Relaxed structures from a DFT study of the fcc Rh(111) / FeB-type TiSi(010) junction

They can include metastable forms and reference structures, such as a clean host or a free molecule. Learned potentials proposed many of the starting structures, and made any amorphous part.

The stack (74 Rh, 42 Si and 42 Ti atoms), relaxed in r2SCAN under constraints:
158
Lattice="8.1308 0 0 1.1267 11.7575 0 0 0 36" pbc="T T F"
Rh 2.73 1.573 6.5
Rh 5.44 1.573 6.5
Rh 8.15 1.573 6.5
Rh 1.329 3.925 6.5
Rh 4.039 3.925 6.5
Rh 6.75 3.925 6.5
Rh 2.638 6.276 6.5
Rh 5.349 6.276 6.5
Rh 8.059 6.276 6.5
Rh 1.238 8.628 6.5
Rh 3.948 8.628 6.5
Rh 6.658 8.628 6.5
Rh 2.547 10.979 6.5
Rh 5.257 10.979 6.5
Rh 7.968 10.979 6.5
Rh 1.38 0.788 8.683
Rh 4.09 0.788 8.683
Rh 6.8 0.788 8.683
Rh 2.689 3.14 8.683
Rh 5.4 3.14 8.683
Rh 8.11 3.14 8.683
Rh 1.289 5.491 8.683
Rh 3.999 5.491 8.683
Rh 6.709 5.491 8.683
Rh 2.598 7.843 8.683
Rh 5.308 7.843 8.683
Rh 8.019 7.843 8.683
Rh 1.197 10.194 8.683
Rh 3.907 10.194 8.683
Rh 6.618 10.194 8.683
Rh 5.442 0.004 10.82
Rh 1.347 2.364 10.825
Rh 4.04 2.367 10.829
Rh 6.752 2.361 10.829
Rh 1.242 7.044 10.83
Rh 6.668 7.048 10.836
Rh 2.568 9.4 10.821
Rh 5.261 9.411 10.83
Rh 7.969 9.406 10.796
Rh 1.169 11.747 10.803
Rh 2.749 0.007 10.855
Rh 2.65 4.703 10.865
Rh 5.365 4.693 10.867
Rh 8.066 4.688 10.862
Rh 3.96 7.05 10.858
Rh 8.163 1.538 12.911
Rh 1.205 8.624 12.933
Rh 7.938 10.983 12.938
Rh 5.36 1.569 12.969
Rh 8.037 6.237 13.029
Rh 6.612 8.629 12.983
Rh 3.942 8.653 13.022
Rh 2.564 10.978 13.004
Rh 2.718 1.562 13.083
Rh 1.302 3.952 13.077
Rh 4.001 3.971 13.063
Rh 6.719 3.968 13.114
Rh 5.326 6.245 13.056
Rh 2.596 6.265 13.057
Rh 5.227 10.968 13.097
Rh 6.836 2.235 15.004
Rh 8.03 9.416 15.095
Rh 1.238 11.755 15.126
Rh 5.569 0.02 15.226
Rh 1.311 2.419 15.184
Rh 1.248 7.114 15.173
Rh 3.955 7.147 15.208
Rh 6.7 7.083 15.179
Rh 2.545 9.463 15.224
Rh 4.093 2.543 15.255
Rh 5.34 9.412 15.396
Rh 2.867 0.124 15.625
Rh 2.583 4.836 15.632
Rh 6.354 4.574 15.876
Si 7.795 2.97 17.023
Si 4.379 4.251 17.007
Ti 8.447 5.605 17.026
Si 2.576 7.011 17.109
Si 7.578 8.182 17.085
Si 5.681 10.982 17.149
Si 1.155 0.413 17.163
Ti 5.483 1.764 17.211
Ti 5.305 6.742 17.241
Ti 2.28 2.708 17.325
Ti 3.529 9.562 17.294
Ti 8.344 10.636 17.259
Ti 3.151 0.365 19.022
Si 0.772 3.925 19
Ti 6.258 4.282 18.953
Ti 2.984 5.269 18.996
Si 7.131 6.723 19.018
Ti 6.062 9.21 19.027
Si 5.824 0 19.06
Ti 7.994 1.388 19.13
Si 4.058 2.797 19.062
Si 3.876 7.792 19.062
Ti 1.22 8.18 19.055
Si 2.032 10.638 19.054
Si 1.378 0.339 20.885
Ti 5.478 1.75 20.91
Ti 2.195 2.773 20.856
Si 7.612 3.169 20.871
Si 4.47 4.273 20.859
Ti 8.557 5.666 20.881
Ti 5.299 6.674 20.877
Si 2.585 7.018 20.874
Si 7.536 8.174 20.863
Ti 3.503 9.568 20.887
Ti 8.366 10.597 20.887
Si 5.652 10.965 20.874
Ti 3.168 0.379 22.707
Ti 8.016 1.383 22.691
Si 4.001 2.798 22.699
Si 0.821 3.911 22.702
Ti 6.251 4.302 22.705
Ti 2.979 5.293 22.7
Si 7.096 6.711 22.703
Si 3.907 7.82 22.704
Ti 1.211 8.208 22.694
Ti 6.06 9.212 22.695
Si 2.046 10.627 22.706
Si 6.988 11.741 22.708
Si 1.36 0.34 24.534
Ti 5.473 1.743 24.534
Ti 2.201 2.753 24.534
Si 7.625 3.132 24.534
Si 4.446 4.259 24.534
Ti 8.559 5.662 24.534
Ti 5.287 6.672 24.534
Si 2.581 7.051 24.534
Si 7.532 8.178 24.534
Ti 3.514 9.581 24.534
Ti 8.373 10.591 24.534
Si 5.666 10.97 24.534
Ti 3.164 0.37 26.363
Ti 8.023 1.381 26.363
Si 4.005 2.783 26.363
Si 0.825 3.91 26.363
Ti 6.249 4.289 26.363
Ti 2.978 5.3 26.363
Si 7.091 6.702 26.363
Si 3.911 7.83 26.363
Ti 1.204 8.209 26.363
Ti 6.063 9.219 26.363
Si 2.046 10.622 26.363
Si 6.997 11.749 26.363
Si 1.36 0.34 28.192
Ti 5.473 1.743 28.192
Ti 2.201 2.753 28.192
Si 7.625 3.132 28.192
Si 4.446 4.259 28.192
Ti 8.559 5.662 28.192
Ti 5.287 6.672 28.192
Si 2.581 7.051 28.192
Si 7.532 8.178 28.192
Ti 3.514 9.581 28.192
Ti 8.373 10.591 28.192
Si 5.666 10.97 28.192

One of the parted halves (75 Rh atoms), relaxed in r2SCAN with the first 30 atoms held:
75
Lattice="8.1308 0 0 1.1267 11.7575 0 0 0 36" pbc="T T F"
Rh 2.73 1.573 6.5
Rh 5.44 1.573 6.5
Rh 8.15 1.573 6.5
Rh 1.329 3.925 6.5
Rh 4.039 3.925 6.5
Rh 6.75 3.925 6.5
Rh 2.638 6.276 6.5
Rh 5.349 6.276 6.5
Rh 8.059 6.276 6.5
Rh 1.238 8.628 6.5
Rh 3.948 8.628 6.5
Rh 6.658 8.628 6.5
Rh 2.547 10.979 6.5
Rh 5.257 10.979 6.5
Rh 7.968 10.979 6.5
Rh 1.38 0.788 8.683
Rh 4.09 0.788 8.683
Rh 6.8 0.788 8.683
Rh 2.689 3.14 8.683
Rh 5.4 3.14 8.683
Rh 8.11 3.14 8.683
Rh 1.289 5.491 8.683
Rh 3.999 5.491 8.683
Rh 6.709 5.491 8.683
Rh 2.598 7.843 8.683
Rh 5.308 7.843 8.683
Rh 8.019 7.843 8.683
Rh 1.197 10.194 8.683
Rh 3.907 10.194 8.683
Rh 6.618 10.194 8.683
Rh 0.03 0.003 10.855
Rh 2.74 0.002 10.855
Rh 5.451 0.003 10.855
Rh 1.34 2.354 10.855
Rh 4.05 2.354 10.855
Rh 6.76 2.354 10.855
Rh 2.649 4.705 10.855
Rh 5.359 4.705 10.855
Rh 8.07 4.706 10.855
Rh 1.248 7.057 10.855
Rh 3.958 7.057 10.855
Rh 6.669 7.057 10.855
Rh 2.558 9.408 10.855
Rh 5.268 9.409 10.855
Rh 7.978 9.409 10.855
Rh 2.701 1.568 13.034
Rh 5.411 1.568 13.034
Rh 8.122 1.568 13.034
Rh 1.3 3.919 13.034
Rh 4.011 3.919 13.034
Rh 6.721 3.919 13.034
Rh 2.61 6.271 13.034
Rh 5.32 6.271 13.034
Rh 8.03 6.271 13.034
Rh 1.209 8.622 13.034
Rh 3.919 8.622 13.034
Rh 6.63 8.622 13.034
Rh 2.519 10.974 13.034
Rh 5.229 10.974 13.034
Rh 7.939 10.974 13.035
Rh 1.35 0.784 15.171
Rh 4.06 0.783 15.171
Rh 6.771 0.783 15.171
Rh 2.659 3.135 15.171
Rh 5.37 3.135 15.171
Rh 8.08 3.135 15.171
Rh 1.259 5.487 15.171
Rh 3.969 5.486 15.171
Rh 6.679 5.486 15.171
Rh 2.568 7.838 15.171
Rh 5.278 7.838 15.171
Rh 7.989 7.838 15.171
Rh 1.167 10.19 15.171
Rh 3.878 10.189 15.171
Rh 6.588 10.189 15.171

One of the parted halves (75 Rh atoms, net moment 16.3 μB), relaxed in r2SCAN with the first 30 atoms held:
75
Lattice="8.1308 0 0 1.1267 11.7575 0 0 0 36" pbc="T T F"
Rh 2.73 1.573 6.5
Rh 5.44 1.573 6.5
Rh 8.15 1.573 6.5
Rh 1.329 3.925 6.5
Rh 4.039 3.925 6.5
Rh 6.75 3.925 6.5
Rh 2.638 6.276 6.5
Rh 5.349 6.276 6.5
Rh 8.059 6.276 6.5
Rh 1.238 8.628 6.5
Rh 3.948 8.628 6.5
Rh 6.658 8.628 6.5
Rh 2.547 10.979 6.5
Rh 5.257 10.979 6.5
Rh 7.968 10.979 6.5
Rh 1.38 0.788 8.683
Rh 4.09 0.788 8.683
Rh 6.8 0.788 8.683
Rh 2.689 3.14 8.683
Rh 5.4 3.14 8.683
Rh 8.11 3.14 8.683
Rh 1.289 5.491 8.683
Rh 3.999 5.491 8.683
Rh 6.709 5.491 8.683
Rh 2.598 7.843 8.683
Rh 5.308 7.843 8.683
Rh 8.019 7.843 8.683
Rh 1.197 10.194 8.683
Rh 3.907 10.194 8.683
Rh 6.618 10.194 8.683
Rh 0.03 0.003 10.857
Rh 2.741 0.003 10.856
Rh 5.451 0.003 10.857
Rh 1.34 2.355 10.856
Rh 4.05 2.355 10.857
Rh 6.761 2.355 10.857
Rh 2.649 4.706 10.857
Rh 5.36 4.706 10.857
Rh 8.07 4.706 10.857
Rh 1.248 7.058 10.857
Rh 3.959 7.057 10.857
Rh 6.669 7.057 10.857
Rh 2.558 9.409 10.857
Rh 5.268 9.409 10.857
Rh 7.979 9.409 10.857
Rh 2.701 1.569 13.034
Rh 5.412 1.569 13.034
Rh 8.122 1.569 13.034
Rh 1.3 3.92 13.034
Rh 4.011 3.92 13.034
Rh 6.721 3.92 13.034
Rh 2.61 6.272 13.034
Rh 5.32 6.272 13.034
Rh 8.031 6.272 13.034
Rh 1.209 8.623 13.034
Rh 3.92 8.623 13.034
Rh 6.63 8.623 13.034
Rh 2.518 10.975 13.034
Rh 5.229 10.975 13.034
Rh 7.939 10.975 13.034
Rh 1.351 0.785 15.173
Rh 4.061 0.785 15.173
Rh 6.772 0.784 15.173
Rh 2.661 3.136 15.173
Rh 5.37 3.137 15.173
Rh 8.081 3.136 15.173
Rh 1.26 5.487 15.173
Rh 3.971 5.488 15.173
Rh 6.68 5.488 15.173
Rh 2.57 7.839 15.173
Rh 5.279 7.84 15.173
Rh 7.99 7.839 15.173
Rh 1.168 10.191 15.173
Rh 3.879 10.191 15.173
Rh 6.589 10.191 15.173

One of the parted halves (42 Si and 42 Ti atoms), relaxed in r2SCAN with the first 36 atoms held:
84
Lattice="8.1308 0 0 1.1267 11.7575 0 0 0 36" pbc="T T F"
Ti 3.046 0.797 24.615
Si 7.159 2.2 24.615
Si 3.979 3.327 24.615
Ti 1.273 3.706 24.615
Ti 6.132 4.716 24.615
Si 2.114 6.119 24.615
Si 7.065 7.246 24.615
Ti 4.358 7.625 24.615
Ti 1.087 8.635 24.615
Si 5.199 10.038 24.615
Si 2.02 11.165 24.615
Ti 7.444 11.544 24.615
Ti 0.496 1.159 26.444
Ti 5.355 2.169 26.444
Si 2.649 2.548 26.444
Si 7.6 3.676 26.444
Ti 3.582 5.078 26.444
Ti 8.441 6.089 26.444
Si 5.734 6.468 26.444
Si 2.555 7.595 26.444
Ti 6.668 8.997 26.444
Ti 3.396 10.008 26.444
Si 8.82 10.387 26.444
Si 5.641 11.514 26.444
Ti 3.046 0.797 28.273
Si 7.159 2.2 28.273
Si 3.979 3.327 28.273
Ti 1.273 3.706 28.273
Ti 6.132 4.716 28.273
Si 2.114 6.119 28.273
Si 7.065 7.246 28.273
Ti 4.358 7.625 28.273
Ti 1.087 8.635 28.273
Si 5.199 10.038 28.273
Si 2.02 11.165 28.273
Ti 7.444 11.544 28.273
Si 7.237 2.352 17.209
Si 3.847 3.217 17.206
Si 2.193 6.269 17.208
Si 6.933 7.136 17.204
Si 5.28 10.189 17.209
Si 1.889 11.056 17.206
Ti 2.977 0.761 17.462
Ti 1.29 3.779 17.465
Ti 6.061 4.68 17.463
Ti 4.376 7.697 17.466
Ti 1.018 8.599 17.46
Ti 7.463 11.617 17.466
Ti 0.507 1.181 19.087
Ti 5.335 2.158 19.086
Ti 3.593 5.1 19.087
Ti 8.422 6.077 19.086
Ti 6.678 9.02 19.088
Ti 3.377 9.996 19.087
Si 2.66 2.566 19.156
Si 7.586 3.663 19.156
Si 5.747 6.486 19.156
Si 2.54 7.582 19.155
Si 8.833 10.404 19.156
Si 5.627 11.501 19.156
Ti 3.05 0.801 20.966
Si 7.152 2.193 20.958
Si 3.985 3.335 20.958
Ti 1.269 3.7 20.966
Ti 6.136 4.721 20.966
Si 2.107 6.112 20.958
Si 7.07 7.255 20.959
Ti 4.355 7.62 20.967
Ti 1.091 8.639 20.966
Si 5.193 10.031 20.958
Si 2.026 11.173 20.958
Ti 7.442 11.538 20.966
Ti 0.506 1.168 22.783
Ti 5.35 2.159 22.782
Si 2.657 2.555 22.79
Si 7.596 3.666 22.789
Ti 3.592 5.087 22.782
Ti 8.435 6.078 22.783
Si 5.743 6.474 22.79
Si 2.55 7.586 22.789
Ti 6.678 9.006 22.783
Ti 3.391 9.997 22.783
Si 8.829 10.393 22.79
Si 5.637 11.505 22.789
